Relaxed structures from a DFT study of interstitial Li inside the layer in free-standing monolayer 2H-WSe2

They can include metastable forms and reference structures, such as a clean host or a free molecule. Learned potentials proposed many of the starting structures, and made any amorphous part.

A slab (LiSe72W36, charge +2, net moment 1 μB), relaxed in r2SCAN+rVV10:
109
Lattice="19.7951 0 0 -9.8975 17.143 0 0 0 19" pbc="T T F"
Se 0.068 2.206 6.73
Se -1.65 4.989 6.756
Se 8.082 15.996 6.756
Se 4.784 16.082 6.765
Se 16.676 1.805 6.876
Se 6.583 1.901 6.936
Se 9.894 1.903 6.891
Se 13.231 1.886 6.86
Se 14.876 4.745 6.858
Se 4.959 4.751 6.914
Se 8.253 4.753 6.906
Se 11.561 4.75 6.883
Se 1.683 4.902 6.852
Se 6.608 7.61 6.9
Se 9.904 7.608 6.903
Se 13.193 7.619 6.893
Se -3.327 7.691 6.881
Se 0.003 7.719 6.875
Se 3.314 7.652 6.899
Se -4.982 10.513 6.922
Se -1.686 10.525 6.901
Se 1.621 10.5 6.887
Se 4.933 10.452 6.897
Se 8.256 10.457 6.918
Se 11.548 10.472 6.935
Se 6.524 13.244 6.867
Se -0.053 13.346 6.901
Se 3.231 13.288 6.879
Se -1.7 16.201 6.928
Se 1.587 16.181 6.884
Se 3.266 1.856 6.982
Se 9.928 13.332 6.972
Se -6.645 13.375 7.011
Se -3.353 13.364 6.952
Se -5.011 16.196 7.002
Se -8.532 16.352 7.369
W 18.694 0.671 8.358
W 11.578 2.837 8.539
W 14.93 2.814 8.493
W 1.685 3.046 8.533
W -1.541 3.216 8.467
W 13.227 5.693 8.539
W -3.289 5.763 8.523
W -0.004 5.815 8.53
W 4.876 14.244 8.535
W 8.159 14.152 8.545
W 6.381 16.874 8.473
W 3.279 17.11 8.525
W 6.585 0.017 8.626
W 9.876 0.008 8.567
W 4.942 2.865 8.605
W 8.26 2.854 8.578
W 3.315 5.749 8.566
W 6.603 5.716 8.574
W 9.915 5.7 8.562
W 8.25 8.549 8.576
W 11.549 8.549 8.579
W -1.664 8.619 8.555
W 1.651 8.616 8.56
W 4.961 8.568 8.571
W 14.826 8.591 8.567
W -3.326 11.443 8.596
W -0.024 11.447 8.57
W 3.271 11.409 8.561
W 6.573 11.393 8.571
W 9.892 11.401 8.607
W 13.183 11.413 8.625
W -1.673 14.298 8.596
W 1.61 14.277 8.557
W -4.968 14.297 8.664
W 11.539 14.253 8.742
W -6.58 17.112 8.74
Se 16.691 1.8 10.03
Se 0.053 2.034 10.137
Se 8.226 16.108 10.129
Se 9.933 1.912 10.23
Se 13.273 1.89 10.174
Se 11.584 4.737 10.208
Se 14.895 4.708 10.175
Se 4.954 4.785 10.249
Se 8.268 4.763 10.235
Se 1.641 4.883 10.234
Se -3.313 7.646 10.214
Se 6.603 7.611 10.247
Se 9.904 7.589 10.24
Se 13.206 7.58 10.229
Se -0.003 7.69 10.221
Se 3.301 7.65 10.234
Se -1.662 10.493 10.245
Se 1.628 10.494 10.24
Se 4.925 10.46 10.24
Se -0.014 13.34 10.247
Se 3.25 13.306 10.223
Se 6.514 13.287 10.235
Se 1.631 16.192 10.213
Se 6.612 1.937 10.269
Se 3.251 1.96 10.27
Se -1.644 4.916 10.259
Se 8.225 10.441 10.25
Se 11.533 10.429 10.272
Se -4.951 10.456 10.268
Se -6.582 13.269 10.341
Se -3.288 13.326 10.284
Se 9.823 13.291 10.289
Se 4.844 16.115 10.258
Se -1.636 16.204 10.263
Se -4.885 16.195 10.352
Se -8.152 16.121 10.522
Li -6.629 15.187 12.27

A slab (LiSe72W36, net moment 1 μB), relaxed in r2SCAN+rVV10:
109
Lattice="19.7951 0 0 -9.8975 17.143 0 0 0 19" pbc="T T F"
Se 1.653 4.922 7.724
Se -4.817 16.115 7.732
Se 8.112 16.108 7.728
Se 6.612 1.899 7.835
Se 9.906 1.906 7.832
Se 13.192 1.905 7.832
Se 16.487 1.896 7.836
Se -1.646 4.774 7.835
Se 4.952 4.778 7.836
Se 8.251 4.762 7.839
Se 11.55 4.763 7.834
Se 14.848 4.761 7.84
Se -3.302 7.624 7.831
Se 6.605 7.625 7.831
Se 9.901 7.617 7.834
Se 13.197 7.617 7.834
Se -0.011 7.657 7.838
Se 3.314 7.66 7.837
Se -4.945 10.468 7.832
Se -1.643 10.48 7.829
Se 1.65 10.488 7.831
Se 4.943 10.48 7.829
Se 8.246 10.468 7.832
Se 11.548 10.474 7.84
Se -6.586 13.324 7.837
Se -3.273 13.304 7.838
Se 0.009 13.329 7.831
Se 3.29 13.328 7.831
Se 6.57 13.301 7.838
Se 9.884 13.322 7.837
Se -1.611 16.183 7.839
Se 1.65 16.184 7.829
Se 4.911 16.182 7.84
Se 0.016 1.895 7.907
Se 3.298 1.902 7.902
Se -8.249 16.191 7.902
W 9.921 0.002 9.501
W 13.174 0.002 9.501
Li 1.629 0.966 9.507
W 8.259 2.849 9.5
W 14.84 2.847 9.5
W 4.988 2.879 9.499
W 11.549 2.86 9.5
W 18.112 2.877 9.499
W 1.66 3.225 9.498
W -3.293 5.725 9.499
W 6.599 5.727 9.499
W 9.903 5.715 9.5
W 13.196 5.715 9.5
W 0.02 5.751 9.499
W 3.284 5.756 9.499
W -1.662 8.59 9.5
W 1.652 8.598 9.5
W 4.964 8.591 9.5
W 8.252 8.569 9.5
W 11.549 8.567 9.5
W 14.846 8.568 9.5
W -6.586 11.422 9.5
W -3.289 11.408 9.501
W 0.003 11.431 9.501
W 3.296 11.43 9.501
W 6.589 11.406 9.501
W 9.887 11.421 9.501
W 11.546 14.241 9.5
W -4.908 14.281 9.501
W -1.628 14.273 9.501
W 1.65 14.283 9.502
W 4.927 14.272 9.502
W 8.204 14.277 9.501
W -6.298 16.967 9.499
W 9.586 16.951 9.5
W -3.275 17.112 9.5
W 6.577 17.108 9.501
Se 0.015 1.897 11.092
Se 3.298 1.903 11.095
Se -8.249 16.191 11.098
Se 6.612 1.899 11.164
Se 9.906 1.907 11.169
Se 13.192 1.906 11.169
Se 16.488 1.897 11.163
Se -1.646 4.774 11.162
Se 4.951 4.778 11.162
Se 8.25 4.762 11.16
Se 11.549 4.763 11.167
Se 14.849 4.761 11.16
Se -3.302 7.623 11.168
Se 6.605 7.624 11.169
Se 9.901 7.617 11.166
Se 13.197 7.616 11.166
Se -0.011 7.656 11.162
Se 3.314 7.659 11.163
Se -4.945 10.468 11.169
Se -1.644 10.479 11.172
Se 1.65 10.487 11.171
Se 4.944 10.479 11.173
Se 8.247 10.467 11.169
Se 11.548 10.474 11.161
Se -6.586 13.324 11.163
Se -3.274 13.304 11.164
Se 0.009 13.329 11.172
Se 3.29 13.328 11.172
Se 6.571 13.301 11.165
Se 9.884 13.322 11.164
Se -1.612 16.183 11.163
Se 1.65 16.185 11.173
Se 4.911 16.183 11.163
Se 1.653 4.92 11.274
Se -4.819 16.116 11.268
Se 8.113 16.109 11.276

A slab (LiSe72W36, net moment 3 μB), relaxed in r2SCAN+rVV10:
109
Lattice="19.7951 0 0 -9.8975 17.143 0 0 0 19" pbc="T T F"
Se 1.65 4.92 7.721
Se -4.811 16.11 7.724
Se 8.111 16.111 7.724
Se 6.613 1.896 7.837
Se 9.906 1.905 7.833
Se 13.19 1.906 7.833
Se 16.483 1.897 7.837
Se -1.649 4.777 7.836
Se 4.95 4.776 7.836
Se 8.25 4.761 7.841
Se 11.548 4.764 7.835
Se 14.846 4.762 7.841
Se -3.304 7.624 7.833
Se 6.604 7.624 7.832
Se 9.9 7.617 7.835
Se 13.195 7.617 7.835
Se -0.012 7.657 7.838
Se 3.313 7.657 7.838
Se -4.946 10.468 7.834
Se -1.643 10.48 7.83
Se 1.65 10.487 7.832
Se 4.943 10.48 7.83
Se 8.246 10.468 7.834
Se 11.548 10.475 7.842
Se -6.585 13.324 7.839
Se -3.272 13.302 7.84
Se 0.01 13.328 7.832
Se 3.291 13.328 7.832
Se 6.572 13.302 7.839
Se 9.884 13.324 7.838
Se -1.609 16.182 7.84
Se 1.65 16.183 7.83
Se 4.91 16.182 7.84
Se 0.008 1.9 7.907
Se 3.294 1.899 7.908
Se -8.249 16.196 7.909
W 9.922 0.002 9.502
W 13.174 0.002 9.502
Li 1.65 0.95 9.493
W 8.258 2.848 9.501
W 14.837 2.849 9.501
W 4.987 2.878 9.499
W 11.548 2.86 9.502
W 18.108 2.879 9.5
W 1.651 3.226 9.498
W -3.296 5.726 9.501
W 6.597 5.726 9.5
W 9.902 5.715 9.501
W 13.194 5.715 9.502
W 0.018 5.752 9.499
W 3.283 5.751 9.499
W -1.663 8.59 9.501
W 1.65 8.596 9.501
W 4.963 8.59 9.501
W 8.252 8.569 9.501
W 11.548 8.567 9.502
W 14.844 8.569 9.502
W -6.586 11.423 9.502
W -3.289 11.406 9.502
W 0.004 11.43 9.502
W 3.297 11.43 9.502
W 6.589 11.406 9.502
W 9.886 11.423 9.502
W 11.546 14.241 9.502
W -4.906 14.281 9.502
W -1.627 14.272 9.503
W 1.65 14.282 9.503
W 4.927 14.273 9.502
W 8.207 14.281 9.502
W -6.279 16.957 9.501
W 9.578 16.958 9.5
W -3.274 17.108 9.502
W 6.575 17.108 9.501
Se 0.01 1.901 11.089
Se 3.291 1.9 11.09
Se -8.249 16.2 11.091
Se 6.611 1.897 11.165
Se 9.905 1.906 11.17
Se 13.19 1.906 11.17
Se 16.484 1.897 11.164
Se -1.648 4.776 11.164
Se 4.949 4.776 11.163
Se 8.249 4.762 11.161
Se 11.548 4.764 11.168
Se 14.847 4.762 11.161
Se -3.303 7.624 11.17
Se 6.604 7.623 11.169
Se 9.9 7.617 11.168
Se 13.195 7.617 11.168
Se -0.012 7.656 11.163
Se 3.313 7.656 11.163
Se -4.946 10.468 11.171
Se -1.643 10.479 11.174
Se 1.65 10.486 11.172
Se 4.943 10.478 11.174
Se 8.246 10.468 11.17
Se 11.548 10.474 11.163
Se -6.585 13.325 11.165
Se -3.272 13.302 11.165
Se 0.01 13.327 11.173
Se 3.291 13.328 11.173
Se 6.572 13.302 11.165
Se 9.885 13.325 11.166
Se -1.61 16.182 11.164
Se 1.651 16.184 11.174
Se 4.91 16.183 11.164
Se 1.651 4.918 11.276
Se -4.812 16.112 11.279
Se 8.113 16.112 11.279

A slab (LiSe72W36, net moment 1 μB), relaxed in r2SCAN+rVV10:
109
Lattice="19.7951 0 0 -9.8975 17.143 0 0 0 19" pbc="T T F"
Se -1.637 4.928 7.744
Se 4.716 16.075 7.726
Se 3.373 1.93 7.849
Se 6.643 1.92 7.837
Se 9.914 1.915 7.833
Se 13.212 1.893 7.84
Se 14.872 4.747 7.842
Se 1.685 4.834 7.814
Se 4.983 4.791 7.84
Se 8.274 4.779 7.835
Se 11.568 4.767 7.841
Se 3.318 7.639 7.83
Se 6.62 7.634 7.834
Se 9.911 7.634 7.838
Se 13.201 7.626 7.835
Se -3.309 7.658 7.835
Se 0.018 7.666 7.835
Se -4.946 10.485 7.83
Se -1.656 10.482 7.828
Se 1.63 10.469 7.826
Se 4.932 10.455 7.831
Se 8.254 10.494 7.84
Se 11.544 10.498 7.84
Se -6.555 13.322 7.832
Se -3.285 13.327 7.833
Se -0.026 13.316 7.827
Se 3.222 13.271 7.827
Se 6.501 13.275 7.818
Se 8.036 16.079 7.8
Se -8.094 16.162 7.826
Se -4.851 16.182 7.814
Se -1.636 16.184 7.823
Se 1.577 16.169 7.83
Se 16.589 1.827 7.912
Se 0.05 1.996 7.859
Se 9.905 13.4 7.868
W 3.476 0.002 9.507
W 9.877 0.003 9.501
Li 1.033 0.381 9.529
W 18.425 0.678 9.498
W 14.869 2.836 9.5
W 5.004 2.885 9.504
W 8.282 2.876 9.502
W 11.567 2.853 9.501
W 1.762 2.986 9.505
W -1.58 3.213 9.5
W 6.63 5.737 9.503
W 9.918 5.728 9.502
W 13.223 5.718 9.501
W -3.281 5.756 9.501
W 0.017 5.771 9.502
W 3.321 5.755 9.503
W -4.955 8.592 9.501
W -1.647 8.595 9.501
W 1.666 8.591 9.502
W 4.96 8.571 9.503
W 8.261 8.589 9.503
W 11.556 8.585 9.502
W -6.583 11.429 9.503
W -3.295 11.427 9.502
W -0.013 11.422 9.502
W 3.267 11.391 9.502
W 6.566 11.407 9.502
W 9.897 11.461 9.504
W 4.837 14.235 9.501
W 8.116 14.199 9.502
W -8.157 14.287 9.509
W -4.91 14.288 9.504
W -1.645 14.284 9.502
W 1.603 14.259 9.501
W 6.211 16.857 9.499
W -3.241 17.141 9.503
W 3.221 17.102 9.5
Se 16.589 1.826 11.085
Se 0.044 1.997 11.147
Se 9.901 13.398 11.142
Se 3.373 1.933 11.162
Se 6.645 1.92 11.168
Se 9.916 1.915 11.169
Se 13.213 1.892 11.16
Se 14.872 4.746 11.158
Se 1.684 4.836 11.193
Se 4.984 4.792 11.167
Se 8.275 4.779 11.169
Se 11.569 4.766 11.161
Se 3.317 7.64 11.175
Se 6.62 7.634 11.171
Se 9.912 7.634 11.167
Se 13.201 7.625 11.167
Se -3.309 7.658 11.167
Se 0.017 7.666 11.168
Se -4.946 10.484 11.173
Se -1.655 10.482 11.175
Se 1.63 10.47 11.178
Se 4.932 10.456 11.173
Se 8.253 10.494 11.166
Se 11.544 10.497 11.166
Se -6.55 13.317 11.178
Se -3.283 13.326 11.171
Se -0.025 13.316 11.176
Se 3.222 13.272 11.176
Se 6.5 13.277 11.185
Se 8.039 16.081 11.199
Se -8.076 16.151 11.207
Se -4.846 16.181 11.194
Se -1.634 16.184 11.18
Se 1.578 16.17 11.172
Se -1.638 4.928 11.257
Se 4.718 16.076 11.274

A slab (LiSe72W36, charge +1), relaxed in r2SCAN+rVV10:
109
Lattice="19.7951 0 0 -9.8975 17.143 0 0 0 19" pbc="T T F"
Se -1.636 4.924 7.741
Se 4.703 16.078 7.718
Se 3.381 1.94 7.839
Se 6.649 1.922 7.832
Se 9.913 1.918 7.832
Se 13.204 1.897 7.839
Se 14.869 4.75 7.842
Se 1.686 4.821 7.817
Se 4.99 4.792 7.837
Se 8.278 4.783 7.832
Se 11.568 4.771 7.839
Se 3.321 7.635 7.829
Se 6.624 7.635 7.829
Se 9.913 7.637 7.837
Se 13.201 7.628 7.834
Se -3.307 7.655 7.835
Se 0.021 7.66 7.835
Se -4.941 10.482 7.831
Se -1.652 10.479 7.827
Se 1.633 10.466 7.823
Se 4.937 10.454 7.832
Se 8.264 10.498 7.838
Se 11.547 10.501 7.833
Se -6.543 13.311 7.827
Se -3.278 13.325 7.829
Se -0.024 13.315 7.826
Se 3.22 13.271 7.826
Se 6.494 13.275 7.82
Se 8.001 16.079 7.79
Se -8.069 16.154 7.818
Se -4.84 16.184 7.815
Se -1.632 16.184 7.82
Se 1.572 16.172 7.828
Se 16.58 1.831 7.91
Se 0.037 1.976 7.854
Se 9.89 13.42 7.87
W 3.474 0.013 9.502
W 6.665 0.004 9.501
W 9.875 0.006 9.501
Li 1.006 0.344 9.506
W 18.397 0.675 9.499
W 14.86 2.838 9.5
W 5.012 2.885 9.501
W 8.282 2.88 9.501
W 11.563 2.857 9.501
W 1.766 2.961 9.501
W -1.581 3.212 9.5
W 3.325 5.748 9.501
W 6.635 5.741 9.501
W 9.92 5.73 9.501
W 13.22 5.721 9.501
W -3.279 5.752 9.501
W 0.017 5.762 9.501
W -4.953 8.589 9.501
W -1.645 8.591 9.501
W 1.67 8.588 9.501
W 4.967 8.567 9.501
W 8.26 8.592 9.501
W 11.558 8.593 9.501
W -6.585 11.425 9.501
W -3.29 11.428 9.501
W -0.009 11.419 9.501
W 3.268 11.391 9.501
W 6.578 11.41 9.501
W 9.908 11.468 9.501
W 4.837 14.239 9.5
W 8.098 14.218 9.5
W -8.133 14.307 9.502
W -4.902 14.283 9.501
W -1.644 14.284 9.501
W 1.602 14.262 9.501
W 6.182 16.861 9.499
W 3.215 17.106 9.5
Se 16.581 1.831 11.089
Se 0.035 1.976 11.146
Se 9.889 13.42 11.131
Se 3.381 1.94 11.163
Se 6.649 1.922 11.17
Se 9.913 1.918 11.17
Se 13.205 1.896 11.162
Se 14.87 4.749 11.159
Se 1.685 4.821 11.185
Se 4.99 4.792 11.165
Se 8.278 4.783 11.17
Se 11.568 4.77 11.163
Se 3.321 7.635 11.173
Se 6.624 7.635 11.173
Se 9.913 7.637 11.166
Se 13.201 7.628 11.168
Se -3.307 7.654 11.167
Se 0.021 7.66 11.167
Se -4.941 10.482 11.171
Se -1.651 10.479 11.175
Se 1.633 10.466 11.179
Se 4.937 10.455 11.17
Se 8.264 10.499 11.164
Se 11.547 10.501 11.169
Se -6.542 13.31 11.175
Se -3.278 13.325 11.173
Se -0.024 13.315 11.176
Se 3.221 13.272 11.175
Se 6.494 13.276 11.18
Se 8.002 16.079 11.208
Se -8.064 16.152 11.19
Se -4.839 16.184 11.187
Se -1.632 16.184 11.181
Se 1.573 16.172 11.173
Se -1.636 4.923 11.26
Se 4.704 16.079 11.282

A slab (LiSe72W36, net moment 3 μB), relaxed in HSE06:
109
Lattice="19.7233 0 0 -9.8616 17.0809 0 0 0 19" pbc="T T F"
Se 1.644 4.907 7.731
Se -4.789 16.048 7.732
Se 8.077 16.049 7.732
Se 6.59 1.889 7.84
Se 9.87 1.898 7.836
Se 13.141 1.898 7.837
Se 16.421 1.89 7.84
Se 8.22 4.744 7.844
Se 11.506 4.746 7.838
Se 14.792 4.744 7.845
Se -1.645 4.76 7.84
Se 4.933 4.759 7.84
Se -3.293 7.596 7.836
Se -0.013 7.631 7.841
Se 3.301 7.631 7.841
Se 6.58 7.596 7.836
Se 9.864 7.589 7.838
Se 13.147 7.589 7.839
Se -4.928 10.429 7.837
Se -1.637 10.44 7.833
Se 1.644 10.448 7.835
Se 4.925 10.44 7.833
Se 8.215 10.429 7.837
Se 11.505 10.435 7.845
Se -6.561 13.274 7.841
Se -3.259 13.252 7.841
Se 0.01 13.278 7.835
Se 3.278 13.278 7.835
Se 6.546 13.252 7.841
Se 9.848 13.274 7.841
Se -1.601 16.122 7.841
Se 1.644 16.124 7.833
Se 4.889 16.122 7.841
Se 0.006 1.892 7.914
Se 3.282 1.892 7.914
Se -8.218 16.136 7.915
W 9.886 0 9.502
W 13.125 0 9.502
Li 1.644 0.947 9.492
W 8.229 2.837 9.501
W 11.506 2.849 9.502
W 14.782 2.837 9.501
W 4.972 2.869 9.5
W 18.039 2.869 9.5
W 1.644 3.212 9.499
W -3.285 5.705 9.501
W 0.013 5.735 9.5
W 3.275 5.735 9.5
W 6.573 5.705 9.501
W 9.865 5.694 9.501
W 13.146 5.694 9.502
W 8.221 8.537 9.501
W 11.505 8.535 9.502
W 14.789 8.537 9.502
W -1.657 8.559 9.501
W 1.644 8.564 9.501
W 4.944 8.559 9.501
W -6.562 11.38 9.502
W -3.277 11.364 9.502
W 0.003 11.388 9.502
W 3.284 11.388 9.502
W 6.564 11.364 9.502
W 9.849 11.381 9.502
W -4.887 14.221 9.501
W -1.621 14.22 9.502
W 1.644 14.229 9.502
W 4.909 14.22 9.502
W 8.174 14.222 9.501
W 11.505 14.184 9.501
W -6.257 16.895 9.5
W 9.544 16.896 9.5
W -3.256 17.046 9.501
W 6.544 17.047 9.501
Se 0.008 1.892 11.083
Se 3.28 1.892 11.083
Se -8.218 16.139 11.084
Se 6.589 1.889 11.161
Se 9.87 1.898 11.166
Se 13.141 1.898 11.167
Se 16.422 1.89 11.161
Se 8.219 4.744 11.158
Se 11.506 4.746 11.165
Se 14.792 4.744 11.158
Se -1.644 4.759 11.161
Se 4.932 4.759 11.16
Se -3.292 7.596 11.166
Se -0.013 7.63 11.161
Se 3.301 7.629 11.161
Se 6.58 7.596 11.166
Se 9.864 7.589 11.165
Se 13.147 7.589 11.165
Se -4.928 10.429 11.167
Se -1.637 10.44 11.17
Se 1.644 10.447 11.168
Se 4.925 10.44 11.17
Se 8.215 10.429 11.167
Se 11.505 10.436 11.158
Se -6.561 13.274 11.162
Se -3.259 13.252 11.162
Se 0.01 13.278 11.169
Se 3.278 13.278 11.169
Se 6.546 13.252 11.162
Se 9.848 13.274 11.162
Se -1.602 16.122 11.162
Se 1.644 16.124 11.17
Se 4.89 16.122 11.162
Se 1.644 4.905 11.268
Se -4.79 16.049 11.269
Se 8.078 16.049 11.269

A slab (LiSe72W36, net moment 1 μB), relaxed in HSE06:
109
Lattice="19.7233 0 0 -9.8616 17.0809 0 0 0 19" pbc="T T F"
Se 1.645 4.91 7.733
Se 8.076 16.048 7.734
Se -4.795 16.054 7.738
Se 6.589 1.893 7.839
Se 9.87 1.9 7.836
Se 13.141 1.899 7.836
Se 16.424 1.89 7.84
Se 8.22 4.746 7.844
Se 11.506 4.747 7.838
Se 14.793 4.745 7.845
Se -1.643 4.759 7.84
Se 4.933 4.763 7.839
Se -3.292 7.598 7.836
Se -0.013 7.632 7.841
Se 3.301 7.635 7.84
Se 6.58 7.599 7.836
Se 9.864 7.59 7.838
Se 13.147 7.59 7.838
Se -4.928 10.43 7.836
Se -1.639 10.443 7.833
Se 4.924 10.443 7.833
Se 8.214 10.43 7.836
Se 11.505 10.437 7.844
Se 1.642 10.451 7.835
Se -6.563 13.275 7.839
Se -3.261 13.255 7.841
Se 0.008 13.281 7.835
Se 3.276 13.28 7.835
Se 6.544 13.252 7.84
Se 9.846 13.274 7.84
Se -1.604 16.124 7.841
Se 1.643 16.126 7.833
Se 4.889 16.123 7.842
Se 0.012 1.892 7.913
Se 3.286 1.898 7.907
Se -8.22 16.133 7.907
W 9.884 0.002 9.501
W 13.125 0.002 9.502
Li 1.624 0.96 9.496
W 8.228 2.839 9.5
W 14.784 2.837 9.501
W 4.972 2.871 9.498
W 11.506 2.851 9.501
W 18.041 2.869 9.499
W 1.65 3.212 9.499
W -3.283 5.706 9.501
W 0.013 5.736 9.5
W 3.275 5.74 9.5
W 6.573 5.708 9.5
W 9.865 5.695 9.501
W 13.146 5.695 9.501
W 8.221 8.539 9.501
W 11.506 8.537 9.501
W 14.79 8.538 9.501
W -1.657 8.56 9.502
W 1.644 8.567 9.502
W 4.944 8.561 9.501
W -6.563 11.382 9.501
W -3.278 11.367 9.502
W 0.002 11.39 9.502
W 3.283 11.39 9.502
W 6.563 11.366 9.502
W 9.849 11.381 9.501
W -4.89 14.224 9.5
W -1.624 14.222 9.502
W 1.642 14.231 9.502
W 4.908 14.221 9.502
W 8.172 14.221 9.5
W 11.504 14.186 9.499
W -6.273 16.907 9.498
W 9.549 16.893 9.499
W 6.545 17.048 9.501
W -3.258 17.051 9.5
Se 0.012 1.891 11.084
Se 3.285 1.897 11.088
Se -8.219 16.134 11.088
Se 6.588 1.893 11.16
Se 9.869 1.9 11.166
Se 13.142 1.9 11.167
Se 16.425 1.891 11.16
Se 8.219 4.745 11.157
Se 11.506 4.747 11.164
Se 14.793 4.745 11.157
Se -1.643 4.758 11.16
Se 4.933 4.762 11.16
Se -3.292 7.597 11.167
Se -0.013 7.631 11.161
Se 3.301 7.633 11.162
Se 6.58 7.598 11.166
Se 9.864 7.59 11.164
Se 13.147 7.59 11.164
Se -4.929 10.431 11.166
Se -1.639 10.442 11.171
Se 1.643 10.45 11.169
Se 4.924 10.442 11.171
Se 8.215 10.43 11.166
Se 11.505 10.437 11.158
Se -6.563 13.277 11.16
Se -3.262 13.256 11.161
Se 0.008 13.281 11.169
Se 3.277 13.28 11.169
Se 6.545 13.253 11.162
Se 9.848 13.275 11.16
Se -1.606 16.125 11.161
Se 1.642 16.126 11.171
Se 4.89 16.124 11.161
Se 1.645 4.908 11.266
Se 8.078 16.049 11.267
Se -4.797 16.055 11.261

A slab (LiSe72W36, net moment 1 μB), relaxed in HSE06:
109
Lattice="19.7233 0 0 -9.8616 17.0809 0 0 0 19" pbc="T T F"
Se 1.643 4.899 7.738
Se -4.787 16.05 7.734
Se 8.073 16.05 7.734
Se 6.591 1.889 7.84
Se 9.87 1.898 7.836
Se 13.14 1.898 7.836
Se 16.419 1.89 7.84
Se 8.22 4.744 7.844
Se 11.505 4.746 7.838
Se 14.79 4.744 7.844
Se -1.647 4.759 7.84
Se 4.933 4.759 7.839
Se -3.294 7.597 7.836
Se -0.013 7.628 7.841
Se 3.3 7.628 7.84
Se 6.58 7.597 7.836
Se 9.864 7.59 7.838
Se 13.146 7.59 7.838
Se -4.929 10.43 7.836
Se -1.638 10.439 7.833
Se 1.643 10.446 7.834
Se 4.924 10.439 7.832
Se 8.215 10.43 7.836
Se 11.505 10.437 7.845
Se -6.562 13.277 7.84
Se -3.259 13.252 7.841
Se 0.009 13.277 7.834
Se 3.277 13.277 7.834
Se 6.545 13.252 7.841
Se 9.848 13.277 7.84
Se -1.6 16.121 7.84
Se 1.643 16.123 7.832
Se 4.887 16.121 7.84
Se -0.001 1.896 7.908
Se 3.287 1.895 7.908
Se -8.219 16.144 7.914
W 9.886 0 9.501
W 13.124 0 9.501
Li 1.644 0.926 9.491
W 8.229 2.838 9.501
W 11.505 2.85 9.501
W 14.78 2.838 9.501
W 4.972 2.869 9.499
W 18.037 2.869 9.5
W 1.643 3.194 9.499
W -3.287 5.705 9.501
W 0.011 5.733 9.5
W 3.276 5.733 9.5
W 6.573 5.705 9.5
W 9.864 5.695 9.501
W 13.145 5.695 9.501
W 8.221 8.538 9.501
W 11.505 8.537 9.501
W 14.788 8.538 9.501
W -1.657 8.557 9.501
W 1.643 8.563 9.501
W 4.943 8.557 9.501
W -6.562 11.383 9.501
W -3.277 11.365 9.501
W 0.003 11.387 9.501
W 3.283 11.387 9.501
W 6.563 11.364 9.501
W 9.849 11.383 9.501
W -4.888 14.223 9.501
W -1.621 14.22 9.501
W 1.643 14.228 9.501
W 4.907 14.22 9.501
W 8.174 14.223 9.5
W 11.504 14.188 9.5
W -6.255 16.902 9.499
W 9.541 16.903 9.499
W -3.253 17.046 9.5
W 6.539 17.046 9.5
Se 0.001 1.895 11.089
Se 3.285 1.895 11.089
Se -8.219 16.146 11.084
Se 6.59 1.89 11.16
Se 9.87 1.898 11.166
Se 13.14 1.898 11.166
Se 16.419 1.89 11.161
Se 8.219 4.744 11.157
Se 11.505 4.746 11.164
Se 14.791 4.744 11.158
Se -1.646 4.758 11.161
Se 4.933 4.758 11.16
Se -3.293 7.596 11.166
Se -0.013 7.627 11.161
Se 3.3 7.627 11.161
Se 6.58 7.596 11.165
Se 9.863 7.59 11.164
Se 13.146 7.59 11.164
Se -4.929 10.43 11.166
Se -1.638 10.439 11.17
Se 1.643 10.446 11.168
Se 4.924 10.439 11.17
Se 8.215 10.43 11.166
Se 11.505 10.438 11.158
Se -6.563 13.278 11.161
Se -3.259 13.253 11.161
Se 0.009 13.277 11.168
Se 3.277 13.277 11.168
Se 6.545 13.253 11.161
Se 9.848 13.278 11.161
Se -1.601 16.121 11.162
Se 1.643 16.123 11.17
Se 4.887 16.121 11.162
Se 1.643 4.898 11.261
Se -4.788 16.05 11.266
Se 8.075 16.051 11.266
